Relaxed structures: Pm-3m FeRh(110) on Fm-3m PbSe(110)

2 cells of FeRh(110) on 1 of PbSe(110), with [1-10] along [1-10]; the film is strained by +2.9% and +2.9% in the plane and −3.2% along its normal. The learned potential PET-MAD placed the film on the substrate, for up to three pairs of terminations. DFT then relaxed up to 6 Å on each side of the interface, with the rest of the substrate held and the rest of the film rigid, and the same atoms of each slab alone.

The strained slab of Pm-3m FeRh(110) alone (12 Fe and 12 Rh atoms), relaxed in r2SCAN+rVV10:
24
Lattice="4.3452 0 0 0 6.145 0 0 0 24" pbc="T T F"
Fe 0.058 2.749 6.815
Fe 0.058 5.822 6.815
Rh 2.232 1.213 6.956
Rh 2.232 4.286 6.956
Rh 0.051 1.213 8.909
Fe 2.222 2.749 8.876
Rh 0.051 4.286 8.909
Fe 2.222 5.822 8.876
Rh 2.222 1.213 10.967
Fe 0.049 2.749 10.961
Rh 2.222 4.286 10.967
Fe 0.049 5.822 10.961
Rh 0.05 1.213 13.021
Fe 2.223 2.749 13.021
Rh 0.05 4.286 13.021
Fe 2.223 5.822 13.021
Rh 2.223 1.213 15.063
Fe 0.05 2.749 15.063
Rh 2.223 4.286 15.063
Fe 0.05 5.822 15.063
Rh 0.05 1.213 17.104
Fe 2.223 2.749 17.104
Rh 0.05 4.286 17.104
Fe 2.223 5.822 17.104
